Relaxed structures from a DFT study of an O vacancy in amorphous In-Ga-Zn oxide (In:Ga:Zn = 1:2:1)

They can include metastable forms and reference structures, such as a clean host or a free molecule. Learned potentials proposed many of the starting structures, and made any amorphous part.

A periodic cell (Ga36In18O98Zn18, charge +2), relaxed in HSE06:
170
Lattice="12.9293 0 0 0 12.9293 0 0 0 12.9293" pbc="T T T"
Zn 4.942 2.238 0.044
O 11.425 5.959 0.002
O 6.078 11.181 0.025
Ga 4.72 12.432 0.448
In 5.557 5.394 0.545
Zn 12.592 7.486 0.451
Ga 2.447 10.77 0.623
Ga 7.758 11.873 0.573
O 0.888 3.813 0.661
In 9.439 5.841 0.685
O 4.388 7.308 0.803
In 5.22 9.291 0.818
O 11.42 9.003 0.981
O 0.717 0.683 1.108
O 3.639 4.624 1.142
Ga 12.06 1.599 1.279
O 9.154 7.842 1.405
O 1.193 7.944 1.431
O 5.05 0.963 1.508
O 10.368 0.978 1.473
O 4.035 10.96 1.628
In 2.545 6.495 1.846
O 1.162 10.853 1.894
O 7.357 12.256 2.346
O 6.116 4.745 2.418
O 7.686 2.192 2.514
Ga 1.011 3.608 2.549
O 9.184 4.977 2.568
Ga 10.508 8.743 2.583
O 6.099 8.897 2.648
Ga 0.849 12.54 2.563
Zn 0.607 9.188 2.739
O 12.426 2.583 2.808
Zn 7.84 8.202 2.762
Ga 6.251 1.001 2.979
Zn 9.329 1.247 3.038
Ga 7.685 3.958 2.985
O 1.131 5.339 3.1
O 9.087 9.788 3.178
O 2.522 2.833 3.309
In 4.212 4.251 3.3
O 11.036 7.161 3.541
Zn 3.701 11.458 3.476
O 12.288 12.863 3.574
O 3.574 6.211 3.718
Ga 8.085 11.209 3.676
O 5.005 2.409 3.81
O 11.828 9.618 3.751
O 2.183 12.752 3.82
Ga 9.647 6.009 4.021
Ga 3.38 1.364 4.138
O 4.781 12.914 4.093
O 9.366 12.345 4.343
O 8.286 7.177 4.356
O 1.03 8.108 4.408
Ga 5.617 9.317 4.377
Ga 12.014 1.709 4.508
O 3.864 9.822 4.455
In 11.204 11.408 4.542
O 10.198 1.915 4.696
O 7.103 1.021 4.844
O 7.715 4.082 4.832
O 6.7 10.745 4.791
Ga 12.15 7.885 4.868
In 1.75 5.946 5.031
O 0.007 3.178 5.31
Zn 4.727 6.541 5.375
In 6.127 2.912 5.486
O 10.071 5.093 5.529
O 4.898 4.629 5.591
Zn 11.829 4.601 5.638
O 5.945 7.994 5.622
In 2.379 9.159 5.67
Zn 1.296 12.569 5.736
In 5.973 12.45 5.823
O 2.571 1.391 5.946
In 8.882 0.852 5.97
O 12.738 6.282 5.953
Ga 7.724 7.582 6.04
O 12.633 0.74 6.072
O 0.985 10.639 6.057
O 2.977 7.24 6.266
O 2.221 4.418 6.433
O 11.257 8.379 6.389
Ga 1.384 2.804 6.47
Ga 8.575 4.408 6.491
O 10.936 11.622 6.598
O 5.058 1.598 6.87
O 8.482 9.005 6.942
O 7.936 6.089 7.115
O 4.427 11.905 7.054
O 7.716 12.387 7.059
O 7.452 2.909 7.194
Zn 3.926 4.616 7.31
Ga 3.563 0.569 7.439
Ga 11.514 0.283 7.452
In 10.405 9.883 7.513
O 9.988 1.302 7.709
In 12.169 7.192 7.845
O 1.879 12.488 7.833
O 2.855 9.329 7.927
O 0.986 2.477 8.244
O 9.54 4.307 8.166
Ga 2.939 7.411 8.206
In 1.016 10.607 8.156
Ga 6.066 2.3 8.268
Zn 4.46 10.46 8.283
O 4.272 6.184 8.415
O 1.15 6.885 8.6
Ga 7.834 9.303 8.629
O 12.223 9.384 8.643
Ga 8.786 6.046 8.799
O 6.38 10.414 8.849
Ga 7.334 12.119 8.783
Ga 1.217 0.81 9.045
Ga 9.77 2.684 9.005
O 4.894 3.565 8.964
O 12.394 12.802 8.993
O 9.214 10.514 9.123
O 6.353 0.772 9.195
O 10.563 6.744 9.161
O 3.224 1.11 9.28
O 7.789 7.686 9.385
Zn 0.165 3.54 9.697
Zn 5.488 5.337 9.672
O 11.432 2.49 9.768
Zn 3.362 2.925 10.111
O 7.581 5.278 10.105
O 4.116 10.856 10.211
O 3.013 7.87 10.342
O 1.133 10.339 10.31
O 8.557 2.465 10.448
Ga 12.405 9.481 10.509
Ga 11.88 0.917 10.647
O 1.935 4.199 10.58
In 1.234 6.264 10.569
O 7.711 11.954 10.593
Zn 3.792 12.735 10.614
O 12.339 5.126 10.651
Ga 2.797 9.677 10.737
O 0.802 1.046 10.847
Ga 11.115 6.592 11.002
Zn 6.117 10.541 10.998
Ga 9.54 11.351 10.951
In 6.98 1.126 11.136
O 10.38 0.072 11.231
O 12.628 7.777 11.221
In 7.321 7.229 11.332
O 10.908 10.066 11.314
O 5.122 6.024 11.45
Ga 7.875 4.054 11.501
O 9.558 7.481 11.732
O 5.11 0.514 11.787
O 6.038 8.76 11.837
Ga 3.786 7.217 11.933
O 6.328 3.168 11.995
O 3.19 2.54 12.159
O 2.263 6.136 12.393
Zn 1.83 1.089 12.504
O 11.753 2.252 12.478
Zn 12.153 4.168 12.482
O 3.094 9.398 12.532
In 9.669 1.779 12.573
O 9.365 3.909 12.581
Ga 2.393 4.191 12.586
O 2.909 12.307 12.583
Ga 9.972 9.066 12.743
O 8.878 10.62 12.688
O 7.486 5.783 12.81
O 7.973 0.633 12.851

A periodic cell (Ga36In18O98Zn18, charge +2), relaxed in r2SCAN:
170
Lattice="12.9293 0 0 0 12.9293 0 0 0 12.9293" pbc="T T T"
O 11.451 5.957 0.005
O 6.064 11.181 0.013
Zn 4.931 2.229 0.052
Ga 4.707 12.427 0.446
In 5.587 5.24 0.463
Zn 12.609 7.482 0.455
O 0.876 3.794 0.638
Ga 2.429 10.767 0.611
Ga 7.74 11.863 0.588
In 9.459 5.86 0.688
O 4.408 7.287 0.791
In 5.204 9.28 0.82
O 11.436 9.009 0.965
O 0.722 0.69 1.107
O 3.636 4.594 1.13
Ga 12.054 1.592 1.286
O 9.156 7.874 1.403
O 1.214 7.973 1.409
O 5.033 0.958 1.511
O 10.362 0.954 1.492
O 4.016 10.961 1.627
In 2.576 6.509 1.817
O 1.139 10.858 1.88
O 6.131 4.748 2.412
O 7.334 12.245 2.357
O 7.699 2.185 2.495
Ga 1.004 3.614 2.533
O 9.209 4.967 2.567
Ga 10.525 8.76 2.576
Ga 0.847 12.543 2.564
O 6.112 8.921 2.651
Zn 0.629 9.19 2.74
O 12.406 2.602 2.801
Zn 7.844 8.218 2.763
Ga 6.253 0.996 2.974
Ga 7.696 3.955 2.973
Zn 9.331 1.243 3.065
O 1.133 5.354 3.066
O 9.111 9.798 3.217
O 2.509 2.832 3.303
In 4.217 4.256 3.28
O 11.044 7.161 3.519
Zn 3.696 11.454 3.477
O 12.284 12.882 3.575
O 3.585 6.223 3.717
O 11.853 9.621 3.74
Ga 8.089 11.218 3.696
O 5.005 2.408 3.796
O 2.178 12.747 3.826
Ga 9.656 6.013 4.016
Ga 3.377 1.366 4.127
O 4.776 12.909 4.086
O 8.277 7.168 4.343
O 9.368 12.381 4.336
O 1.044 8.104 4.395
Ga 5.617 9.319 4.383
O 3.859 9.811 4.438
Ga 12.012 1.721 4.508
In 11.204 11.406 4.545
O 10.197 1.962 4.712
O 7.1 1.024 4.828
O 7.734 4.078 4.827
O 6.708 10.739 4.812
Ga 12.158 7.884 4.853
In 1.759 5.946 5.013
O 0.025 3.195 5.285
Zn 4.728 6.544 5.373
In 6.128 2.915 5.476
O 4.903 4.633 5.593
Zn 11.826 4.593 5.619
O 10.082 5.132 5.552
O 5.938 7.996 5.636
In 2.374 9.171 5.68
Zn 1.284 12.581 5.73
In 5.965 12.454 5.828
O 2.566 1.396 5.941
O 12.741 6.278 5.931
In 8.87 0.893 5.989
Ga 7.717 7.561 6.031
O 0.951 10.653 6.037
O 12.626 0.761 6.086
O 2.988 7.241 6.268
O 2.223 4.421 6.442
O 11.242 8.378 6.363
Ga 1.38 2.809 6.473
Ga 8.59 4.397 6.487
O 10.933 11.631 6.607
O 5.063 1.583 6.861
O 8.471 8.993 6.93
O 4.382 11.89 7.019
O 7.73 12.369 7.035
O 7.915 6.068 7.116
O 7.49 2.858 7.179
Zn 3.927 4.612 7.308
Ga 3.551 0.568 7.431
Ga 11.509 0.287 7.47
In 10.385 9.878 7.504
O 9.973 1.291 7.749
In 12.163 7.183 7.827
O 1.862 12.503 7.827
O 2.837 9.341 7.929
O 0.96 2.481 8.245
O 9.543 4.304 8.172
Ga 2.945 7.412 8.205
In 0.98 10.626 8.151
Ga 6.087 2.271 8.261
Zn 4.441 10.472 8.273
O 4.276 6.171 8.414
O 1.151 6.885 8.584
Ga 7.802 9.287 8.609
O 12.199 9.378 8.639
Ga 8.782 6.042 8.798
O 6.357 10.408 8.831
Ga 7.394 12.071 8.768
Ga 9.745 2.683 9.027
O 4.923 3.546 8.964
O 12.384 12.794 9.017
Ga 1.204 0.815 9.056
O 9.158 10.561 9.093
O 6.363 0.724 9.166
O 10.55 6.761 9.154
O 3.219 1.122 9.275
O 7.779 7.679 9.379
Zn 5.514 5.328 9.646
Zn 0.151 3.549 9.688
O 11.406 2.503 9.794
Zn 3.368 2.937 10.097
O 7.578 5.264 10.096
O 4.104 10.874 10.203
O 3.019 7.871 10.324
O 1.118 10.352 10.313
O 8.484 2.475 10.461
Ga 12.396 9.48 10.508
O 1.934 4.197 10.561
O 12.332 5.123 10.641
In 1.242 6.274 10.563
O 7.689 11.932 10.612
Zn 3.768 12.749 10.616
Ga 11.865 0.935 10.686
Ga 2.787 9.68 10.723
O 0.795 1.066 10.858
Ga 11.113 6.593 10.995
Zn 6.079 10.544 10.98
Ga 9.525 11.349 10.962
In 6.987 1.061 11.113
O 10.34 0.086 11.233
O 12.629 7.779 11.221
In 7.289 7.233 11.33
O 10.881 10.058 11.294
O 5.156 6.043 11.41
Ga 7.869 4.075 11.525
O 9.56 7.473 11.731
O 5.103 0.54 11.778
O 5.98 8.766 11.803
Ga 3.821 7.226 11.919
O 3.191 2.534 12.139
O 6.268 3.341 12.147
O 2.283 6.136 12.386
Zn 1.831 1.107 12.508
O 11.741 2.229 12.474
Zn 12.141 4.153 12.465
O 3.09 9.399 12.52
In 9.641 1.779 12.611
O 9.386 3.91 12.576
Ga 2.389 4.187 12.573
O 2.903 12.313 12.568
Ga 9.966 9.059 12.748
O 8.873 10.621 12.706
O 7.516 5.803 12.811
O 7.928 0.643 12.88

A periodic cell (Ga36In18O98Zn18, charge +2), relaxed in HSE06:
170
Lattice="12.9293 0 0 0 12.9293 0 0 0 12.9293" pbc="T T T"
Zn 4.947 2.228 0.028
O 11.423 5.958 0.001
O 6.079 11.195 0.009
Zn 12.597 7.483 0.447
Ga 4.731 12.44 0.442
In 5.593 5.256 0.463
Ga 2.451 10.798 0.613
Ga 7.756 11.865 0.583
O 0.882 3.798 0.655
In 9.445 5.856 0.688
O 4.383 7.306 0.787
In 5.205 9.282 0.811
O 11.436 9.011 0.976
O 0.708 0.673 1.104
O 3.632 4.624 1.132
Ga 12.056 1.596 1.289
O 1.201 7.934 1.424
O 9.172 7.866 1.405
O 5.053 0.965 1.501
O 10.366 0.965 1.495
O 4.039 10.974 1.619
In 2.576 6.503 1.833
O 1.167 10.86 1.886
O 7.354 12.255 2.347
O 6.119 4.752 2.41
O 7.691 2.194 2.513
Ga 1.009 3.612 2.545
O 9.19 4.977 2.566
Ga 10.519 8.752 2.58
O 6.111 8.919 2.635
Ga 0.843 12.54 2.567
Zn 0.618 9.186 2.724
O 12.425 2.583 2.812
Zn 7.845 8.211 2.752
Ga 6.247 1.011 2.977
Ga 7.681 3.965 2.979
Zn 9.321 1.241 3.06
O 1.139 5.343 3.089
O 9.103 9.799 3.198
O 2.52 2.833 3.302
In 4.218 4.253 3.27
O 11.041 7.165 3.537
Zn 3.695 11.461 3.469
O 12.286 12.865 3.584
O 3.579 6.205 3.719
O 11.841 9.624 3.744
Ga 8.08 11.212 3.682
O 5 2.413 3.806
O 2.176 12.754 3.822
Ga 9.653 6.013 4.015
Ga 3.371 1.369 4.138
O 4.771 12.92 4.087
O 8.285 7.176 4.343
O 9.355 12.363 4.339
O 1.038 8.106 4.397
Ga 5.616 9.316 4.365
O 3.863 9.818 4.439
Ga 12.009 1.712 4.515
In 11.185 11.406 4.529
O 10.194 1.927 4.712
O 7.089 1.025 4.838
O 7.713 4.077 4.83
O 6.691 10.746 4.789
Ga 12.161 7.887 4.859
In 1.756 5.937 5.022
O 0.002 3.183 5.307
Zn 4.73 6.537 5.367
In 6.117 2.916 5.484
O 10.069 5.102 5.531
O 4.901 4.629 5.603
Zn 11.826 4.607 5.633
O 5.945 7.993 5.611
In 2.384 9.153 5.659
Zn 1.279 12.569 5.735
In 5.957 12.453 5.814
O 2.557 1.391 5.949
O 12.743 6.283 5.946
In 8.862 0.875 5.976
Ga 7.721 7.572 6.027
O 12.624 0.751 6.084
O 0.994 10.635 6.051
O 2.978 7.235 6.262
O 2.212 4.411 6.438
O 11.266 8.381 6.378
Ga 1.368 2.802 6.477
Ga 8.572 4.406 6.484
O 10.938 11.622 6.59
O 5.044 1.599 6.868
O 8.489 8.99 6.931
O 4.408 11.906 7.042
O 7.72 12.362 7.021
O 7.927 6.084 7.113
O 7.461 2.878 7.184
Zn 3.919 4.61 7.307
Ga 3.546 0.569 7.438
Ga 11.496 0.284 7.454
In 10.407 9.881 7.498
O 9.959 1.291 7.73
In 12.169 7.191 7.837
O 1.856 12.489 7.84
O 2.86 9.324 7.922
In 1.024 10.593 8.146
O 0.951 2.474 8.247
O 9.52 4.3 8.167
Ga 2.939 7.407 8.202
Ga 6.072 2.275 8.265
Zn 4.457 10.462 8.271
O 4.259 6.167 8.417
O 1.148 6.889 8.597
Ga 7.837 9.28 8.614
O 12.221 9.385 8.637
Ga 7.361 12.062 8.741
Ga 8.781 6.039 8.8
O 6.379 10.388 8.824
Ga 9.72 2.681 9.014
O 4.916 3.542 8.985
O 12.361 12.822 9.008
Ga 1.191 0.808 9.053
O 10.563 6.738 9.149
O 9.2 10.525 9.097
O 6.362 0.718 9.152
O 3.207 1.111 9.278
O 7.792 7.676 9.385
Zn 0.134 3.538 9.697
Zn 5.497 5.331 9.659
O 11.373 2.511 9.8
Zn 3.352 2.927 10.104
O 7.579 5.273 10.107
O 4.12 10.869 10.202
O 3.018 7.874 10.341
O 1.137 10.342 10.299
O 8.441 2.479 10.442
Ga 12.412 9.481 10.502
O 1.92 4.188 10.57
In 1.235 6.257 10.561
O 7.711 11.915 10.573
Zn 3.793 12.749 10.616
Ga 11.847 0.933 10.655
O 12.333 5.129 10.652
Ga 2.802 9.68 10.731
O 0.771 1.063 10.852
Ga 11.113 6.601 10.994
Zn 6.096 10.533 10.981
Ga 9.549 11.347 10.953
In 7.03 1.001 11.083
O 10.334 0.095 11.23
O 12.631 7.778 11.215
In 7.301 7.24 11.331
O 10.916 10.077 11.306
O 5.163 6.073 11.415
Ga 7.843 4.066 11.52
O 9.573 7.502 11.72
O 5.139 0.553 11.765
O 6.034 8.782 11.832
Ga 3.799 7.205 11.926
O 3.185 2.534 12.15
O 6.236 3.43 12.201
O 2.272 6.123 12.372
Zn 1.815 1.105 12.501
O 11.73 2.253 12.494
Zn 12.152 4.168 12.482
O 3.088 9.425 12.527
In 9.649 1.791 12.626
O 9.338 3.897 12.585
Ga 2.388 4.184 12.584
O 2.929 12.335 12.57
Ga 9.982 9.069 12.745
O 8.891 10.631 12.693
O 7.516 5.85 12.826
O 7.949 0.64 12.858

A periodic cell (Ga36In18O98Zn18, charge +2), relaxed in r2SCAN:
170
Lattice="12.9293 0 0 0 12.9293 0 0 0 12.9293" pbc="T T T"
Zn 4.861 2.32 0.173
Zn 12.594 7.533 0.43
Ga 4.7 12.446 0.375
In 5.649 5.289 0.47
Ga 7.715 11.882 0.461
Ga 2.407 10.791 0.598
O 0.921 4.057 0.739
In 9.488 5.904 0.683
O 4.503 7.293 0.692
In 5.158 9.314 0.772
O 0.636 0.645 1.037
O 11.422 9.04 0.99
O 3.688 4.621 1.081
Ga 11.954 1.52 1.304
O 9.123 7.909 1.321
O 10.226 0.964 1.391
O 5.048 0.941 1.485
O 1.148 7.894 1.514
In 2.694 6.612 1.558
O 4.024 11.001 1.592
O 1.152 10.833 1.903
O 7.412 12.309 2.235
O 7.643 2.216 2.425
O 6.109 4.803 2.433
O 9.174 4.997 2.528
Ga 0.773 12.531 2.533
Ga 0.877 3.649 2.605
Ga 10.498 8.842 2.596
O 6.034 8.889 2.575
Zn 7.794 8.231 2.689
O 12.318 2.56 2.775
Zn 0.566 9.197 2.794
Ga 6.212 1.041 2.976
Zn 9.248 1.185 3.014
Ga 7.683 3.974 2.965
O 8.995 9.811 3.035
O 2.458 2.876 3.228
In 4.161 4.273 3.239
O 12.152 12.877 3.419
O 11.031 7.24 3.5
Zn 3.617 11.478 3.451
O 0.475 5.141 3.567
O 3.336 6.212 3.559
Ga 8.146 11.279 3.628
O 4.955 2.435 3.792
O 11.774 9.681 3.81
O 2.102 12.797 3.792
Ga 9.69 6.033 3.965
O 4.7 0.003 4.067
Ga 3.313 1.403 4.091
O 8.344 7.226 4.267
Ga 5.571 9.373 4.296
O 9.427 12.36 4.356
Ga 11.867 1.648 4.478
O 0.961 8.21 4.482
O 3.802 9.858 4.462
O 10.062 1.991 4.627
O 6.677 10.79 4.649
O 7.033 1.041 4.77
O 7.693 4.117 4.817
In 11.372 11.479 4.82
Ga 12.008 7.991 4.946
Zn 12.065 4.704 5.048
In 1.651 6.152 4.992
Zn 4.676 6.625 5.132
O 12.765 2.966 5.422
O 4.824 4.704 5.434
O 10.211 5.018 5.369
O 5.979 7.954 5.391
In 6.082 2.971 5.492
In 2.282 9.268 5.747
Zn 1.251 12.66 5.73
In 5.947 12.424 5.756
O 12.297 0.398 5.947
O 2.553 1.451 5.905
O 12.654 6.409 5.946
Ga 7.737 7.581 5.931
In 8.827 0.928 5.954
O 0.733 10.752 5.953
O 2.082 4.478 6.249
O 3.099 7.27 6.252
Ga 1.334 2.85 6.424
Ga 8.743 4.393 6.374
O 10.982 8.365 6.453
O 10.704 11.444 6.802
O 7.713 12.343 6.904
O 5.053 1.693 6.959
Zn 3.71 4.904 7.037
O 8.044 6.094 7.009
O 8.097 9.075 7.007
O 7.564 2.766 7.08
O 4.452 11.956 7.07
Ga 3.55 0.61 7.417
Ga 11.348 0.105 7.555
In 10.025 9.755 7.736
O 1.887 12.551 7.718
O 9.921 1.247 7.784
In 12.193 7.227 7.841
O 2.486 9.453 7.862
O 9.551 4.29 8.109
O 5.011 8.628 8.142
In 0.717 10.762 8.116
O 0.979 2.491 8.202
Ga 3.33 7.584 8.206
Zn 4.271 10.428 8.161
Ga 6.304 2.077 8.262
Ga 6.8 8.899 8.363
O 4.177 5.865 8.542
O 1.226 6.922 8.52
Ga 8.832 6.057 8.73
O 12.025 9.367 8.684
Ga 7.72 11.994 8.667
O 12.493 12.63 8.914
Ga 1.179 0.814 8.991
Ga 9.792 2.696 8.999
O 6.82 0.586 9.24
O 10.588 6.703 9.167
O 6.627 10.582 9.182
O 3.206 1.125 9.264
O 7.867 7.76 9.318
O 9.3 11.237 9.314
O 5.439 3.078 9.586
Zn 0.214 3.608 9.608
Zn 5.559 5.065 9.637
O 11.473 2.514 9.744
O 7.65 5.296 10.057
O 3.996 10.876 10.126
Zn 3.476 2.868 10.164
O 3.113 7.914 10.235
O 1.066 10.378 10.301
In 1.373 6.275 10.445
O 8.575 2.58 10.498
Ga 12.437 9.414 10.504
O 2.038 4.164 10.553
Zn 3.709 12.727 10.584
O 12.442 5.109 10.66
Ga 2.703 9.678 10.683
O 0.857 1.085 10.82
Ga 11.966 1.18 10.91
Zn 5.812 10.408 10.905
Ga 11.176 6.567 10.978
In 6.736 1.531 11.078
Ga 9.879 11.44 11.071
In 7.36 7.247 11.23
O 12.7 7.74 11.228
O 10.535 0.176 11.376
O 5.237 5.903 11.357
O 11.005 10.031 11.391
Ga 7.95 4.191 11.542
O 5.031 0.588 11.735
Ga 4.073 7.27 11.732
O 9.595 7.491 11.68
O 5.771 8.606 11.7
O 3.16 2.541 12.23
O 6.406 3.319 12.324
O 2.423 6.199 12.279
O 7.95 0.459 12.388
Zn 1.833 1.103 12.526
In 9.554 1.826 12.54
O 11.772 2.312 12.514
Ga 2.405 4.243 12.545
Zn 12.213 4.223 12.512
O 3.038 9.421 12.499
O 8.86 10.664 12.535
O 9.435 3.955 12.609
O 2.883 12.322 12.55
Ga 9.949 9.043 12.748
O 7.558 5.845 12.755
O 6.034 11.149 12.785
O 11.457 5.995 12.91

A periodic cell (Ga36In18O98Zn18, charge +2), relaxed in HSE06:
170
Lattice="12.9293 0 0 0 12.9293 0 0 0 12.9293" pbc="T T T"
Zn 4.859 2.304 0.156
Zn 12.583 7.544 0.427
Ga 7.724 11.891 0.444
Ga 4.714 12.443 0.377
In 5.647 5.291 0.465
Ga 2.423 10.791 0.593
O 0.926 4.073 0.75
In 9.472 5.906 0.691
O 4.494 7.304 0.69
In 5.169 9.312 0.771
O 0.622 0.628 1.032
O 11.415 9.048 0.996
O 3.686 4.639 1.074
Ga 11.951 1.51 1.313
O 9.13 7.911 1.324
O 10.22 0.984 1.39
O 5.053 0.936 1.483
In 2.701 6.613 1.55
O 1.137 7.857 1.53
O 4.036 10.99 1.586
O 1.176 10.826 1.904
O 7.417 12.305 2.215
O 7.626 2.227 2.449
O 6.092 4.796 2.421
O 9.148 5.02 2.535
Ga 0.768 12.518 2.527
Ga 0.876 3.652 2.613
Ga 10.503 8.841 2.601
O 6.044 8.895 2.568
Zn 7.807 8.233 2.701
O 12.334 2.544 2.779
Zn 0.577 9.186 2.799
Ga 6.192 1.061 2.985
Zn 9.229 1.186 3.011
Ga 7.667 3.986 2.974
O 9.007 9.814 3.049
O 2.46 2.88 3.225
In 4.154 4.271 3.233
Zn 3.614 11.478 3.447
O 12.139 12.867 3.392
O 11.029 7.25 3.515
O 0.467 5.124 3.592
O 3.316 6.198 3.55
Ga 8.129 11.275 3.604
O 4.942 2.439 3.799
O 11.778 9.688 3.82
O 2.093 12.797 3.784
Ga 9.69 6.041 3.97
O 4.688 0.01 4.071
Ga 3.299 1.404 4.096
O 8.353 7.234 4.284
Ga 5.571 9.369 4.288
O 9.392 12.366 4.34
Ga 11.865 1.643 4.476
O 0.965 8.206 4.499
O 3.808 9.859 4.471
O 10.061 1.968 4.629
O 6.669 10.793 4.636
O 7.012 1.044 4.778
O 7.67 4.118 4.823
In 11.314 11.495 4.768
In 1.639 6.146 4.996
Ga 12.015 7.994 4.957
Zn 12.06 4.696 5.076
Zn 4.674 6.62 5.114
O 12.749 2.95 5.442
O 4.812 4.7 5.424
O 10.195 5.006 5.36
O 5.984 7.948 5.371
In 6.065 2.973 5.495
In 5.949 12.417 5.744
Zn 1.25 12.634 5.733
In 2.301 9.246 5.756
O 12.296 0.371 5.912
O 2.544 1.452 5.903
Ga 7.734 7.585 5.941
In 8.809 0.94 5.952
O 12.65 6.41 5.953
O 0.787 10.722 5.984
O 2.063 4.478 6.257
O 3.105 7.258 6.256
Ga 1.327 2.847 6.427
Ga 8.727 4.401 6.372
O 10.994 8.36 6.465
O 10.685 11.445 6.753
O 7.702 12.361 6.903
O 5.029 1.734 6.975
Zn 3.696 4.916 7.026
O 8.045 6.098 7.015
O 8.123 9.067 7.021
O 7.549 2.764 7.071
O 4.483 11.985 7.085
Ga 3.549 0.621 7.419
Ga 11.349 0.088 7.521
In 10.05 9.77 7.713
O 1.904 12.547 7.718
O 9.934 1.245 7.763
In 12.173 7.216 7.849
O 2.525 9.433 7.866
O 9.528 4.277 8.105
O 5.055 8.654 8.123
In 0.743 10.746 8.115
O 0.978 2.482 8.204
Ga 3.411 7.605 8.204
Zn 4.284 10.445 8.161
Ga 6.296 2.083 8.262
Ga 6.836 8.916 8.379
O 4.203 5.879 8.523
O 1.167 6.917 8.55
Ga 8.826 6.047 8.738
O 12.02 9.378 8.68
Ga 7.733 12.007 8.663
O 12.504 12.599 8.858
Ga 1.165 0.801 8.98
Ga 9.794 2.687 8.99
O 6.844 0.605 9.239
O 10.582 6.676 9.177
O 6.66 10.59 9.201
O 3.197 1.117 9.27
O 7.85 7.739 9.329
O 9.316 11.249 9.301
O 5.437 3.081 9.587
Zn 0.213 3.613 9.608
Zn 5.562 5.066 9.645
O 11.472 2.515 9.739
O 7.656 5.294 10.073
O 4.008 10.872 10.129
Zn 3.469 2.854 10.173
O 3.14 7.913 10.225
O 1.077 10.352 10.279
In 1.362 6.272 10.448
O 8.585 2.581 10.5
Ga 12.436 9.411 10.493
O 2.038 4.167 10.561
Zn 3.725 12.726 10.585
O 12.442 5.111 10.681
Ga 2.714 9.669 10.671
O 0.838 1.056 10.81
Ga 11.959 1.208 10.931
Zn 5.818 10.397 10.91
Ga 11.171 6.57 10.986
In 6.749 1.533 11.075
Ga 9.9 11.446 11.057
In 7.37 7.245 11.24
O 12.686 7.745 11.236
O 10.54 0.185 11.374
O 5.238 5.905 11.367
O 11.023 10.046 11.395
Ga 7.947 4.185 11.547
O 5.048 0.591 11.736
Ga 4.071 7.265 11.733
O 9.59 7.514 11.678
O 5.793 8.602 11.718
O 3.146 2.539 12.24
O 6.402 3.318 12.316
O 2.423 6.204 12.266
O 7.954 0.477 12.39
Zn 1.821 1.087 12.518
In 9.554 1.832 12.544
O 11.77 2.321 12.528
Ga 2.402 4.246 12.546
Zn 12.217 4.239 12.531
O 3.034 9.425 12.487
O 8.875 10.679 12.522
O 9.411 3.947 12.631
O 2.9 12.323 12.557
Ga 9.954 9.056 12.746
O 7.553 5.851 12.76
O 6.042 11.149 12.788
O 11.427 6.001 12.913
